Relaxed crystal structures

AuAlS2 (P63/mmc), relaxed in B3LYP:
{"group": "P6_3/mmc", "cell": {"a": 3.614, "c": 14.397}, "sites": [["Au", "2c", "1/3", "2/3", 0.25], ["Al", "2a", 0, 0, 0], ["S", "4f", "1/3", "2/3", 0.0877]]}

TlAu18Al17S36 (P-3m1), relaxed in B3LYP:
{"group": "P-3m1", "cell": {"a": 10.93, "c": 14.411}, "sites": [["Tl", "1a", 0, 0, 0], ["Al", "6g", 0.3375, 0, 0], ["Al", "2d", "1/3", "2/3", -0.0016], ["Al", "1b", 0, 0, 0.5], ["Al", "6h", 0.3338, 0, 0.5], ["Al", "2d", "1/3", "2/3", 0.4999], ["Au", "6i", 0.1165, 0.8835, 0.2523], ["Au", "6i", 0.4447, 0.5553, 0.2499], ["Au", "6i", 0.7771, 0.2229, 0.2506], ["S", "6i", 0.1218, 0.8782, 0.0914], ["S", "6i", 0.4441, 0.5559, 0.0872], ["S", "6i", 0.7776, 0.2224, 0.0885], ["S", "6i", 0.1114, 0.8886, 0.4136], ["S", "6i", 0.4445, 0.5555, 0.4124], ["S", "6i", 0.7776, 0.2224, 0.4128]]}

Au18Al17AsS36 (P-3m1), relaxed in B3LYP:
{"group": "P-3m1", "cell": {"a": 10.891, "c": 14.398}, "sites": [["As", "1a", 0, 0, 0], ["Al", "6g", 0.3358, 0, 0], ["Al", "2d", "1/3", "2/3", -0.0011], ["Al", "1b", 0, 0, 0.5], ["Al", "6h", 0.3335, 0, 0.5], ["Al", "2d", "1/3", "2/3", 0.4997], ["Au", "6i", 0.113, 0.887, 0.251], ["Au", "6i", 0.4446, 0.5554, 0.2498], ["Au", "6i", 0.7775, 0.2225, 0.2504], ["S", "6i", 0.1181, 0.8819, 0.0896], ["S", "6i", 0.4443, 0.5557, 0.0873], ["S", "6i", 0.7777, 0.2223, 0.0882], ["S", "6i", 0.1111, 0.8889, 0.4129], ["S", "6i", 0.4445, 0.5555, 0.4123], ["S", "6i", 0.7777, 0.2223, 0.4127]]}

Au18Al17TaS36 (P-3m1), relaxed in B3LYP:
{"group": "P-3m1", "cell": {"a": 10.876, "c": 14.434}, "sites": [["Ta", "1a", 0, 0, 0], ["Al", "6g", 0.3357, 0, 0], ["Al", "2d", "1/3", "2/3", -0.0003], ["Al", "1b", 0, 0, 0.5], ["Al", "6h", 0.3335, 0, 0.5], ["Al", "2d", "1/3", "2/3", 0.5002], ["Au", "6i", 0.1141, 0.8859, 0.2513], ["Au", "6i", 0.4445, 0.5555, 0.2501], ["Au", "6i", 0.7777, 0.2223, 0.25], ["S", "6i", 0.1151, 0.8849, 0.0894], ["S", "6i", 0.4444, 0.5556, 0.0877], ["S", "6i", 0.7778, 0.2222, 0.0877], ["S", "6i", 0.1112, 0.8888, 0.4131], ["S", "6i", 0.4444, 0.5556, 0.4125], ["S", "6i", 0.7777, 0.2223, 0.4123]]}

Au17Al18S36Br (P-6m2), relaxed in B3LYP:
{"group": "P-6m2", "cell": {"a": 10.853, "c": 14.42}, "sites": [["Br", "1a", 0, 0, 0], ["Au", "1c", "1/3", "2/3", 0], ["Au", "1e", "2/3", "1/3", 0], ["Au", "6l", 0.3363, 0.0009, 0], ["Au", "3k", 0.1129, 0.8871, 0.5], ["Au", "3k", 0.4443, 0.5557, 0.5], ["Au", "3k", 0.7776, 0.2224, 0.5], ["Al", "6n", 0.8878, 0.1122, 0.2519], ["Al", "6n", 0.5553, 0.4447, 0.2496], ["Al", "6n", 0.2224, 0.7776, 0.2499], ["S", "2g", 0, 0, 0.169], ["S", "2h", "1/3", "2/3", 0.1623], ["S", "2i", "2/3", "1/3", 0.1624], ["S", "12o", 0.3334, 0, 0.1623], ["S", "6n", 0.1118, 0.8882, 0.3382], ["S", "6n", 0.4444, 0.5556, 0.3377], ["S", "6n", 0.7774, 0.2226, 0.3379]]}

Au17GaAl18S36 (P-6m2), relaxed in B3LYP:
{"group": "P-6m2", "cell": {"a": 10.834, "c": 14.492}, "sites": [["Ga", "1a", 0, 0, 0], ["Au", "1c", "1/3", "2/3", 0], ["Au", "1e", "2/3", "1/3", 0], ["Au", "6l", 0.329, 0.001, 0], ["Au", "3k", 0.1197, 0.8803, 0.5], ["Au", "3k", 0.4449, 0.5551, 0.5], ["Au", "3k", 0.7764, 0.2236, 0.5], ["Al", "6n", 0.8896, 0.1104, 0.2563], ["Al", "6n", 0.5552, 0.4448, 0.249], ["Al", "6n", 0.2223, 0.7777, 0.2496], ["S", "2g", 0, 0, 0.1789], ["S", "2h", "1/3", "2/3", 0.1618], ["S", "2i", "2/3", "1/3", 0.1619], ["S", "12o", 0.3316, 0.0003, 0.1623], ["S", "6n", 0.1143, 0.8857, 0.3406], ["S", "6n", 0.4445, 0.5555, 0.3373], ["S", "6n", 0.7772, 0.2228, 0.338]]}

PtAu18Al18S35 (P3m1), relaxed in B3LYP:
{"group": "P3m1", "cell": {"a": 10.858, "c": 14.415}, "sites": [["Pt", "1a", 0, 0, 0.1719], ["Au", "1a", 0, 0, -0.0043], ["Au", "1b", "1/3", "2/3", -0.0001], ["Au", "1c", "2/3", "1/3", 0], ["Au", "6e", 0.3315, 0.0009, -0.0002], ["Au", "3d", 0.1134, 0.8866, 0.4998], ["Au", "3d", 0.4445, 0.5555, 0.5], ["Au", "3d", 0.7774, 0.2226, 0.5007], ["Al", "3d", 0.8846, 0.1154, 0.2529], ["Al", "3d", 0.5551, 0.4449, 0.2489], ["Al", "3d", 0.2224, 0.7776, 0.2497], ["Al", "3d", 0.889, 0.111, 0.7488], ["Al", "3d", 0.5554, 0.4446, 0.7506], ["Al", "3d", 0.2222, 0.7778, 0.7501], ["S", "1b", "1/3", "2/3", 0.1622], ["S", "1c", "2/3", "1/3", 0.1622], ["S", "6e", 0.334, -0.0003, 0.1621], ["S", "1a", 0, 0, 0.8339], ["S", "1b", "1/3", "2/3", 0.8377], ["S", "1c", "2/3", "1/3", 0.8378], ["S", "6e", 0.3329, 0.0001, 0.8375], ["S", "3d", 0.1118, 0.8882, 0.338], ["S", "3d", 0.4445, 0.5555, 0.3376], ["S", "3d", 0.7765, 0.2235, 0.3384], ["S", "3d", 0.1117, 0.8883, 0.6616], ["S", "3d", 0.4444, 0.5556, 0.6625], ["S", "3d", 0.7776, 0.2224, 0.6626]]}

AgAu18Al17S36 (P-3m1), relaxed in B3LYP:
{"group": "P-3m1", "cell": {"a": 10.89, "c": 14.414}, "sites": [["Ag", "1a", 0, 0, 0], ["Au", "6i", 0.1139, 0.8861, 0.2507], ["Au", "6i", 0.2227, 0.7773, 0.7496], ["Au", "6i", 0.4446, 0.5554, 0.2498], ["Al", "1b", 0, 0, 0.5], ["Al", "2d", "1/3", "2/3", 0.4997], ["Al", "2d", "1/3", "2/3", 0.9991], ["Al", "6g", 0.3352, 0, 0], ["Al", "6h", 0.3336, 0, 0.5], ["S", "6i", 0.1111, 0.8889, 0.4128], ["S", "6i", 0.1182, 0.8818, 0.0896], ["S", "6i", 0.2223, 0.7777, 0.5872], ["S", "6i", 0.2224, 0.7776, 0.9119], ["S", "6i", 0.4443, 0.5557, 0.0873], ["S", "6i", 0.4445, 0.5555, 0.4123]]}

BiAu17Al18S36 (Amm2), relaxed in B3LYP:
{"group": "Amm2", "cell": {"a": 14.471, "b": 10.829, "c": 18.828}, "sites": [["Bi", "2a", 0, 0, 0.0442], ["Au", "2a", 0, 0, 0.3332], ["Au", "2a", 0, 0, 0.667], ["Au", "4d", 0, 0.3144, 0.002], ["Au", "4d", 0, 0.1727, 0.1679], ["Au", "4d", 0, 0.1666, 0.832], ["Au", "2b", 0.5, 0, 0.1149], ["Au", "2b", 0.5, 0, 0.4444], ["Au", "2b", 0.5, 0, 0.7765], ["Au", "4e", 0.5, 0.1662, 0.2787], ["Au", "4e", 0.5, 0.1656, 0.611], ["Au", "4e", 0.5, 0.1724, 0.9406], ["Al", "4c", 0.254, 0, 0.8866], ["Al", "4c", 0.2486, 0, 0.555], ["Al", "4c", 0.2508, 0, 0.2234], ["Al", "8f", 0.2548, 0.1681, 0.0547], ["Al", "8f", 0.2496, 0.1665, 0.3891], ["Al", "8f", 0.2502, 0.1671, 0.7223], ["S", "4c", 0.1727, 0, -0.0015], ["S", "4c", 0.162, 0, 0.3336], ["S", "4c", 0.1623, 0, 0.6666], ["S", "8f", 0.1628, 0.3315, 0.0001], ["S", "8f", 0.1637, 0.1674, 0.1676], ["S", "8f", 0.1624, 0.166, 0.8333], ["S", "4c", 0.3389, 0, 0.1126], ["S", "4c", 0.3375, 0, 0.4445], ["S", "4c", 0.3384, 0, 0.7764], ["S", "8f", 0.338, 0.1666, 0.2783], ["S", "8f", 0.3383, 0.1659, 0.6111], ["S", "8f", 0.3395, 0.1683, 0.9426]]}

Au18Al17PS36 (P-3m1), relaxed in B3LYP:
{"group": "P-3m1", "cell": {"a": 10.863, "c": 14.393}, "sites": [["P", "1a", 0, 0, 0], ["Al", "6g", 0.3344, 0, 0], ["Al", "2d", "1/3", "2/3", -0.0004], ["Al", "1b", 0, 0, 0.5], ["Al", "6h", 0.3334, 0, 0.5], ["Al", "2d", "1/3", "2/3", 0.4998], ["Au", "6i", 0.1109, 0.8891, 0.2502], ["Au", "6i", 0.4445, 0.5555, 0.2499], ["Au", "6i", 0.7778, 0.2222, 0.2502], ["S", "6i", 0.1148, 0.8852, 0.0885], ["S", "6i", 0.4444, 0.5556, 0.0874], ["S", "6i", 0.7778, 0.2222, 0.0879], ["S", "6i", 0.111, 0.889, 0.4124], ["S", "6i", 0.4445, 0.5555, 0.4122], ["S", "6i", 0.7778, 0.2222, 0.4125]]}

Au17InAl18S36 (Amm2), relaxed in B3LYP:
{"group": "Amm2", "cell": {"a": 14.46, "b": 10.837, "c": 18.825}, "sites": [["In", "2a", 0, 0, 0.0592], ["Au", "2a", 0, 0, 0.3336], ["Au", "2a", 0, 0, 0.6671], ["Au", "4d", 0, 0.3314, 0], ["Au", "4d", 0, 0.1782, 0.1714], ["Au", "4d", 0, 0.1675, 0.8312], ["Au", "2b", 0.5, 0, 0.1153], ["Au", "2b", 0.5, 0, 0.4447], ["Au", "2b", 0.5, 0, 0.7769], ["Au", "4e", 0.5, 0.1651, 0.2787], ["Au", "4e", 0.5, 0.1657, 0.6099], ["Au", "4e", 0.5, 0.1745, 0.942], ["Al", "4c", 0.2528, 0, 0.8885], ["Al", "4c", 0.2497, 0, 0.5554], ["Al", "4c", 0.2505, 0, 0.2233], ["Al", "8f", 0.2534, 0.1647, 0.0541], ["Al", "8f", 0.2498, 0.1668, 0.3888], ["Al", "8f", 0.2509, 0.1667, 0.7223], ["S", "4c", 0.1701, 0, -0.0026], ["S", "4c", 0.1621, 0, 0.3337], ["S", "4c", 0.1626, 0, 0.6665], ["S", "8f", 0.1622, 0.3321, 0], ["S", "8f", 0.1636, 0.169, 0.1678], ["S", "8f", 0.1625, 0.1664, 0.8331], ["S", "4c", 0.3387, 0, 0.1128], ["S", "4c", 0.3373, 0, 0.4445], ["S", "4c", 0.3383, 0, 0.7772], ["S", "8f", 0.338, 0.1664, 0.2782], ["S", "8f", 0.338, 0.1668, 0.6106], ["S", "8f", 0.3394, 0.1691, 0.9431]]}

Au17InAl18S36 (Amm2), relaxed in HSE06:
{"group": "Amm2", "cell": {"a": 14.315, "b": 10.642, "c": 18.482}, "sites": [["In", "2a", 0, 0, 0.0612], ["Au", "2a", 0, 0, 0.3336], ["Au", "2a", 0, 0, 0.6679], ["Au", "4d", 0, 0.3317, 0.0007], ["Au", "4d", 0, 0.1803, 0.1718], ["Au", "4d", 0, 0.1688, 0.8292], ["Au", "2b", 0.5, 0, 0.1152], ["Au", "2b", 0.5, 0, 0.4447], ["Au", "2b", 0.5, 0, 0.7772], ["Au", "4e", 0.5, 0.1641, 0.2791], ["Au", "4e", 0.5, 0.1658, 0.6095], ["Au", "4e", 0.5, 0.1747, 0.9423], ["Al", "4c", 0.2525, 0, 0.8881], ["Al", "4c", 0.2498, 0, 0.5556], ["Al", "4c", 0.2502, 0, 0.2233], ["Al", "8f", 0.2522, 0.1648, 0.0544], ["Al", "8f", 0.2497, 0.1669, 0.3888], ["Al", "8f", 0.2514, 0.1665, 0.7223], ["S", "4c", 0.1668, 0, -0.0029], ["S", "4c", 0.1611, 0, 0.3338], ["S", "4c", 0.1618, 0, 0.6667], ["S", "8f", 0.1612, 0.3322, 0.0002], ["S", "8f", 0.1626, 0.1693, 0.1678], ["S", "8f", 0.1616, 0.1666, 0.8328], ["S", "4c", 0.3392, 0, 0.1127], ["S", "4c", 0.3381, 0, 0.4445], ["S", "4c", 0.3393, 0, 0.7773], ["S", "8f", 0.339, 0.1662, 0.2783], ["S", "8f", 0.3389, 0.1668, 0.6106], ["S", "8f", 0.3398, 0.1685, 0.9434]]}

Au17GaAl18S36 (Amm2), relaxed in HSE06:
{"group": "Amm2", "cell": {"a": 14.288, "b": 10.645, "c": 18.458}, "sites": [["Ga", "2a", 0, 0, 0.0637], ["Au", "2a", 0, 0, 0.3335], ["Au", "2a", 0, 0, 0.6675], ["Au", "4d", 0, 0.334, 0.0001], ["Au", "4d", 0, 0.1734, 0.1678], ["Au", "4d", 0, 0.1693, 0.8299], ["Au", "2b", 0.5, 0, 0.1131], ["Au", "2b", 0.5, 0, 0.4444], ["Au", "2b", 0.5, 0, 0.7778], ["Au", "4e", 0.5, 0.1649, 0.2785], ["Au", "4e", 0.5, 0.1663, 0.61], ["Au", "4e", 0.5, 0.17, 0.9436], ["Al", "4c", 0.2501, 0, 0.8893], ["Al", "4c", 0.2502, 0, 0.5556], ["Al", "4c", 0.2505, 0, 0.2229], ["Al", "8f", 0.2504, 0.164, 0.0545], ["Al", "8f", 0.2497, 0.1668, 0.3889], ["Al", "8f", 0.2513, 0.166, 0.7223], ["S", "4c", 0.161, 0, -0.0013], ["S", "4c", 0.1613, 0, 0.3335], ["S", "4c", 0.1617, 0, 0.6667], ["S", "8f", 0.1613, 0.3328, 0.0001], ["S", "8f", 0.1625, 0.1687, 0.1674], ["S", "8f", 0.1614, 0.1668, 0.8328], ["S", "4c", 0.3389, 0, 0.112], ["S", "4c", 0.3383, 0, 0.4444], ["S", "4c", 0.3389, 0, 0.778], ["S", "8f", 0.3388, 0.1664, 0.2781], ["S", "8f", 0.3387, 0.1673, 0.6106], ["S", "8f", 0.339, 0.1673, 0.944]]}
